Relaxed structures: Fm-3m Pt(100) on Fd-3m LaMg2(100)

5 cells of Pt(100) on 1 of LaMg2(100), with [031] along [011]; the film is strained by −0.5% and −0.5% in the plane and +0.9% along its normal. The learned potential PET-MAD placed the film on the substrate, for up to three pairs of terminations. DFT then relaxed up to 6 Å on each side of the interface, with the rest of the substrate held and the rest of the film rigid, and the same atoms of each slab alone.

The interface (La6Mg12Pt30), relaxed in r2SCAN+rVV10:
48
Lattice="6.1934 0 0 0 6.1934 0 0 0 35.84" pbc="T T F"
Mg 1.531 0.002 6.506
Mg 4.656 6.193 6.507
La 6.184 3.093 7.549
Mg 3.096 1.57 8.557
Mg 3.092 4.625 8.556
La 6.188 0.003 9.526
Mg 1.549 3.096 10.729
Mg 4.645 3.099 10.726
La 3.097 0 11.789
Mg 0 1.548 12.884
Mg 0 4.645 12.884
La 3.089 3.105 14.058
Mg 4.554 0.026 14.877
Mg 1.603 6.155 14.959
La 0.082 3.081 16.84
Mg 3.123 1.548 17.25
Mg 2.963 4.598 17.565
La 5.968 6.11 17.717
Pt 4.755 3.948 19.349
Pt 2.274 2.647 19.383
Pt 3.521 0.232 19.487
Pt 5.972 1.66 19.634
Pt 1.187 5.037 19.624
Pt 1.685 0.86 21.526
Pt 4.127 2.119 21.541
Pt 5.403 5.811 21.508
Pt 0.455 3.358 21.618
Pt 2.983 4.556 21.574
Pt 3.552 0.246 23.518
Pt 6.017 1.478 23.515
Pt 2.311 2.713 23.534
Pt 4.791 3.965 23.54
Pt 1.076 5.22 23.527
Pt 1.69 0.865 25.485
Pt 4.167 2.104 25.485
Pt 0.451 3.342 25.485
Pt 2.928 4.581 25.485
Pt 5.406 5.82 25.485
Pt 3.548 0.245 27.461
Pt 6.025 1.483 27.461
Pt 2.309 2.722 27.461
Pt 4.787 3.961 27.461
Pt 1.071 5.199 27.461
Pt 1.688 0.865 29.387
Pt 4.166 2.104 29.387
Pt 0.45 3.342 29.387
Pt 2.927 4.581 29.387
Pt 5.404 5.82 29.387

The strained slab of Fm-3m Pt(100) alone (Pt30), relaxed in r2SCAN+rVV10:
30
Lattice="6.1934 0 0 0 6.1934 0 0 0 23.04" pbc="T T F"
Pt 3.546 0.236 6.634
Pt 6.023 1.475 6.634
Pt 2.308 2.714 6.634
Pt 4.784 3.952 6.634
Pt 1.069 5.191 6.634
Pt 1.688 0.853 8.557
Pt 4.165 2.092 8.557
Pt 0.449 3.33 8.557
Pt 2.926 4.569 8.557
Pt 5.404 5.808 8.557
Pt 3.545 0.234 10.532
Pt 6.022 1.472 10.532
Pt 2.306 2.711 10.532
Pt 4.784 3.95 10.532
Pt 1.067 5.188 10.532
Pt 1.689 0.854 12.504
Pt 4.166 2.093 12.504
Pt 0.45 3.332 12.504
Pt 2.928 4.57 12.504
Pt 5.405 5.809 12.504
Pt 3.547 0.234 14.48
Pt 6.025 1.473 14.48
Pt 2.308 2.711 14.48
Pt 4.786 3.95 14.48
Pt 1.07 5.189 14.48
Pt 1.688 0.854 16.406
Pt 4.165 2.093 16.406
Pt 0.449 3.332 16.406
Pt 2.926 4.57 16.406
Pt 5.404 5.809 16.406

The interface (La6Mg12Pt30), relaxed in r2SCAN+rVV10:
48
Lattice="6.1934 0 0 0 6.1934 0 0 0 38.4" pbc="T T F"
Mg 4.965 6.186 7.603
La 0.02 3.088 8.616
Mg 3.111 1.541 9.525
Mg 3.111 4.647 9.525
La 6.163 0.003 10.587
Mg 1.559 3.096 11.72
Mg 4.645 3.097 11.727
La 3.091 6.192 12.841
Mg 0 1.548 13.875
Mg 0 4.645 13.875
La 3.019 3.046 15.333
Mg 4.582 0.051 15.846
Mg 1.468 6.121 16.355
La 5.851 3.037 16.826
La 4.276 5.244 18.791
Mg 3.14 2.027 18.979
Mg 0.535 0.875 19.183
Mg 1.433 4.306 19.2
Pt 2.368 0.068 20.849
Pt 4.812 1.325 20.895
Pt 1.101 2.544 21.033
Pt 3.558 3.752 20.992
Pt 6.038 5.047 21.034
Pt 0.477 0.679 23.006
Pt 2.953 1.888 23.001
Pt 5.42 3.151 23.004
Pt 1.732 4.412 23.019
Pt 4.182 5.651 22.996
Pt 2.333 0.056 24.983
Pt 4.804 1.301 24.973
Pt 1.095 2.535 24.968
Pt 3.582 3.776 24.971
Pt 6.054 5.019 24.97
Pt 0.477 0.681 26.928
Pt 2.955 1.92 26.928
Pt 5.432 3.158 26.928
Pt 1.716 4.397 26.928
Pt 4.193 5.636 26.928
Pt 2.335 0.061 28.904
Pt 4.813 1.299 28.904
Pt 1.097 2.538 28.904
Pt 3.574 3.777 28.904
Pt 6.051 5.015 28.904
Pt 0.476 0.681 30.831
Pt 2.953 1.92 30.831
Pt 5.43 3.158 30.831
Pt 1.714 4.397 30.831
Pt 4.192 5.636 30.831

The interface (La6Mg12Pt30), relaxed in r2SCAN+rVV10:
48
Lattice="6.1934 0 0 0 6.1934 0 0 0 38.4" pbc="T T F"
La 3.102 3.091 7.637
Mg 1.529 6.189 8.406
Mg 4.658 6.191 8.402
La 0 3.091 9.453
Mg 3.101 1.547 10.602
Mg 3.099 4.644 10.6
La 6.191 0.003 11.681
Mg 1.548 3.097 12.75
Mg 4.645 3.097 12.75
La 3.097 0 13.845
Mg 0.001 1.553 14.974
Mg 0 4.635 14.973
La 3.097 3.09 15.912
Mg 1.559 0.026 17.1
Mg 4.638 6.156 17.098
La 0.007 3.091 18.672
Mg 3.388 1.611 19.18
Mg 2.818 4.574 19.182
Pt 5.58 1.185 20.783
Pt 0.629 5.003 20.783
Pt 1.815 2.507 20.945
Pt 4.395 3.681 20.945
Pt 3.105 6.19 21.12
Pt 1.213 0.636 22.944
Pt 0.008 3.094 22.937
Pt 4.997 5.551 22.944
Pt 3.752 1.868 22.972
Pt 2.458 4.319 22.972
Pt 5.591 1.23 24.92
Pt 1.867 2.479 24.928
Pt 4.343 3.707 24.928
Pt 0.619 4.956 24.92
Pt 3.105 6.19 24.912
Pt 1.247 0.616 26.881
Pt 3.724 1.854 26.881
Pt 0.008 3.093 26.881
Pt 2.485 4.332 26.881
Pt 4.963 5.571 26.881
Pt 5.582 1.234 28.856
Pt 1.866 2.473 28.856
Pt 4.343 3.712 28.856
Pt 0.627 4.95 28.856
Pt 3.105 6.189 28.856
Pt 1.245 0.616 30.783
Pt 3.723 1.854 30.783
Pt 0.006 3.093 30.783
Pt 2.484 4.332 30.783
Pt 4.961 5.571 30.783
